Relaxed crystal structures

TlNbWO6 (Ima2), relaxed in HSE06:
{"group": "Ima2", "cell": {"a": 7.266, "b": 10.572, "c": 7.317}, "sites": [["Tl", "4b", 0.25, 0.6111, 0.06], ["W", "4a", 0, 0, 0.0013], ["Nb", "4b", 0.25, 0.2719, 0.2245], ["O", "4b", 0.25, 0.9452, -0.0272], ["O", "4b", 0.25, 0.3082, -0.0293], ["O", "8c", 0.0603, 0.1232, 0.157], ["O", "8c", 0.0582, 0.1183, 0.7872]]}

TlNbTeO6 (Ima2), relaxed in HSE06:
{"group": "Ima2", "cell": {"a": 7.199, "b": 10.196, "c": 7.437}, "sites": [["Tl", "4b", 0.25, 0.6236, 0.065], ["Te", "4a", 0, 0, -0.0019], ["Nb", "4b", 0.25, 0.2392, 0.2721], ["O", "4b", 0.25, 0.9294, -0.0059], ["O", "4b", 0.25, 0.318, 0.0012], ["O", "8c", 0.0563, 0.1227, 0.1804], ["O", "8c", 0.0567, 0.1229, 0.8149]]}

Nb(BO3)(TeO3) (P21), relaxed in HSE06:
{"group": "P2_1", "cell": {"a": 5.109, "b": 6.031, "c": 8.849, "beta": 92.46}, "sites": [["Nb", "2a", 0.7748, 0, 0.7748], ["B", "2a", 0.6988, 0.2891, 0.0704], ["Te", "2a", 0.279, 0.3736, 0.6061], ["O", "2a", 0.6734, 0.1996, 0.9296], ["O", "2a", -0.0599, 0.3632, 0.1216], ["O", "2a", 0.4903, 0.2974, 0.1611], ["O", "2a", 0.1517, 0.3124, 0.4093], ["O", "2a", 0.5075, 0.1329, 0.6177], ["O", "2a", 0.0059, 0.2408, 0.7023]]}

Nb(BO3)(TeO3) (Pc), relaxed in HSE06:
{"group": "Pn", "cell": {"a": 5.245, "b": 5.994, "c": 8.799, "beta": 89.28}, "sites": [["Nb", "2a", 0, 0.8218, 0], ["B", "2a", 0.0135, 0.0322, 0.3217], ["Te", "2a", 0.4827, 0.4233, 0.1232], ["O", "2a", 0.9908, 1.0301, 0.1669], ["O", "2a", 0.2511, 0.021, 0.3833], ["O", "2a", 0.8007, 0.0464, 0.412], ["O", "2a", 0.1953, 0.6031, 0.1242], ["O", "2a", 0.708, 0.6526, 0.0863], ["O", "2a", 0.5227, 0.4122, 0.3314]]}

ScNbO3(TeO3) (P3), relaxed in HSE06:
{"group": "P3", "cell": {"a": 5.439, "c": 4.523}, "sites": [["Nb", "1a", 0, 0, 0], ["Sc", "1b", "1/3", "2/3", 0.5375], ["Te", "1c", "2/3", "1/3", 0.5145], ["O", "3d", 0.3616, 0.3345, 0.3035], ["O", "3d", 0.0714, 0.3216, 0.8024]]}

TlNbWO6 (Ima2), relaxed in HSE06:
{"group": "Ima2", "cell": {"a": 7.311, "b": 10.253, "c": 7.575}, "sites": [["Tl", "4b", 0.25, 0.1381, 0], ["Nb", "4a", 0, 0, 0.4005], ["W", "4b", 0.25, 0.7488, 0.1673], ["O", "4b", 0.25, 0.0626, 0.3655], ["O", "4b", 0.25, 0.6834, 0.3809], ["O", "8c", 0.0674, 0.6305, 0.6936], ["O", "8c", 0.0708, 0.6287, 0.0621]]}

Nb(BO3)(TeO3) (P3), relaxed in HSE06:
{"group": "P3", "cell": {"a": 5.114, "c": 5.315}, "sites": [["Nb", "1a", 0, 0, 0], ["B", "1b", "1/3", "2/3", 0.8051], ["Te", "1c", "2/3", "1/3", 0.4091], ["O", "3d", 0.3316, 0.276, 0.2276], ["O", "3d", 0.1291, 0.3632, 0.7989]]}

Nb(BO3)(TeO3) (P-1), relaxed in HSE06:
{"group": "P-1", "cell": {"a": 5.254, "b": 8.861, "c": 8.283, "alpha": 124.91, "beta": 115.12, "gamma": 90.03}, "sites": [["Nb", "2i", 0.7824, 0.7818, 0.0465], ["B", "2i", 0.8517, 0.1822, 0.16], ["Te", "2i", 0.5108, 0.7602, 0.3824], ["O", "2i", 0.8573, 0.0629, 0.2149], ["O", "2i", 0.076, 0.2277, 0.1378], ["O", "2i", 0.6257, 0.2601, 0.1348], ["O", "2i", 0.2902, 0.4967, 0.1261], ["O", "2i", 0.7354, 0.792, 0.2765], ["O", "2i", 0.232, 0.8649, 0.2871]]}
